Relaxed structures from a DFT study of the aqueous cleavage of the Si-N bond of SiF3-NHSiH3 (a cluster model of silicon nitride) by two HF; 3 further explicit waters, its parts already together

They can include metastable forms and fragments. Learned potentials proposed many of the starting structures.

The reactants' complex (5 F, 12 H, 1 N, 3 O and 2 Si atoms, singlet), relaxed in B3LYP-D4 in a continuum of water:
23
pbc="F F F"
F -1.247 -1.688 1.216
Si -1.246 -1.37 -0.346
F -2.312 -2.347 -1.011
F 0.178 -1.89 -0.841
N -1.578 0.218 -0.705
Si -2.704 0.945 -1.827
F 3.286 -0.673 -0.368
F 0.316 1.944 0.673
O 1.889 1.068 -1.288
O 2.102 -1.413 1.985
O 0.611 0.642 2.609
H -0.979 0.899 -0.211
H -3.429 -0.148 -2.51
H -1.971 1.769 -2.818
H -3.66 1.816 -1.102
H 2.688 0.053 -0.769
H 0.45 1.329 1.597
H 1.309 1.425 -0.57
H 1.282 0.709 -1.955
H 1.574 -2.212 1.827
H 2.534 -1.216 1.125
H 1.161 -0.176 2.375
H -0.252 0.316 2.912

The products' complex (5 F, 12 H, 1 N, 3 O and 2 Si atoms, singlet), relaxed in B3LYP-D4 in a continuum of water:
23
pbc="F F F"
F 2.508 -0.72 -1.512
Si 2.184 -0.731 0.144
F 3.768 -0.574 0.459
F 1.526 -2.209 0.017
N -0.764 0.344 2.217
Si -0.878 2.108 1.731
F 1.849 -0.714 1.801
F 1.237 0.584 -0.038
O -1.868 -1.311 0.318
O 0.478 -0.905 -3.392
O -1.661 0.094 -1.999
H -1.244 -0.299 1.518
H -2.01 2.65 2.506
H -1.139 2.132 0.283
H 0.405 2.731 2.103
H -1.185 0.159 3.137
H 0.214 0.007 2.264
H -1.282 -2.079 0.238
H -1.781 -0.828 -0.545
H 1.254 -0.823 -2.802
H 0.708 -0.392 -4.182
H -0.883 -0.225 -2.521
H -1.437 1.002 -1.743

An intermediate (5 F, 12 H, 1 N, 3 O and 2 Si atoms, singlet), relaxed in B3LYP-D4 in a continuum of water:
23
pbc="F F F"
F -0.075 -1.416 -0.026
Si -1.416 -0.375 0.301
F -2.666 0.66 0.737
F -2.419 -1.718 0.414
N -0.993 -0.607 2.196
Si 0.249 0.471 2.95
F -1.731 -0.193 -1.353
F -0.335 0.958 0.269
O -0.128 -0.458 -3.537
O 2.121 1.458 -0.791
O 1.708 -0.833 -1.82
H -1.877 -0.523 2.714
H 0.384 0.028 4.357
H -0.252 1.855 2.9
H 1.522 0.278 2.234
H -0.716 -1.588 2.327
H 1.054 -0.672 -2.609
H -0.058 0.367 -4.043
H -0.82 -0.296 -2.859
H 1.238 1.475 -0.363
H 2.122 2.198 -1.42
H 1.109 -1.174 -1.096
H 1.98 0.106 -1.483

An intermediate (5 F, 12 H, 1 N, 3 O and 2 Si atoms, singlet), relaxed in B3LYP-D4 in a continuum of water:
23
pbc="F F F"
F 0.639 0.497 0.409
Si 0.639 -1.183 0.374
F 1.456 -1.189 -1.111
F 0.426 -2.842 0.311
N -0.38 -1.18 2.037
Si -0.814 0.418 2.774
F 2.052 -1.287 1.258
F 0.233 2.194 -3.057
O -0.997 -1.043 -0.505
O 2.23 0.952 -2.521
O -1.8 1.094 -1.628
H 0.154 -1.734 2.718
H 0.435 1.121 3.113
H -1.664 1.147 1.816
H -1.579 0.108 4.004
H -2.065 1.734 -0.948
H -1.238 -1.725 1.885
H -1.264 -1.796 -1.057
H -1.286 -0.166 -0.965
H 1.087 1.682 -2.822
H 1.981 0.178 -1.963
H -1.085 1.537 -2.138
H 2.841 1.481 -1.983

An intermediate (5 F, 12 H, 1 N, 3 O and 2 Si atoms, singlet), relaxed in B3LYP-D4 in a continuum of water:
23
pbc="F F F"
F -1.602 1.127 0.5
Si -1.457 -0.47 0.871
F -2.804 -1.177 1.46
F -0.972 -0.053 2.436
N 0.043 -1.318 0.606
Si 1.005 -2.009 1.909
F -1.99 -0.841 -0.72
F 1.052 0.634 -2.961
O -1.31 0.361 -3.002
O 0.77 2.714 0.531
O 1.702 0.585 -0.482
H 0.031 -1.904 -0.233
H 1.788 -0.954 2.59
H 0.181 -2.733 2.906
H 1.938 -2.968 1.268
H -1.596 -0.063 -2.157
H 1.491 0.612 -1.466
H -0.002 0.527 -2.985
H -1.759 1.222 -3.035
H 1.144 2.926 1.402
H -0.149 2.434 0.705
H 1.106 -0.136 -0.077
H 1.389 1.486 -0.067

An intermediate (5 F, 12 H, 1 N, 3 O and 2 Si atoms, singlet), relaxed in B3LYP-D4 in a continuum of water:
23
pbc="F F F"
F 0.911 0.477 -2.861
Si 1.592 -0.063 -1.485
F 1.892 -1.644 -1.265
F 1.861 0.973 -0.252
N -0.166 -0.352 -0.8
Si -1.374 -1.219 -1.832
F 3.114 0.194 -2.087
F -0.975 2.193 2.524
O -1.488 2.106 -0.191
O 0.94 0.73 2.468
O 0.04 -1.738 1.781
H -0.587 0.576 -0.555
H -0.661 -2.255 -2.604
H -2.367 -1.822 -0.919
H -1.997 -0.213 -2.712
H -0.083 -0.852 0.107
H -0.161 1.566 2.516
H -1.073 2.872 -0.616
H -1.349 2.243 0.769
H 0.62 -0.196 2.309
H 1.429 0.954 1.656
H 0.667 -2.474 1.868
H -0.785 -2.055 2.181
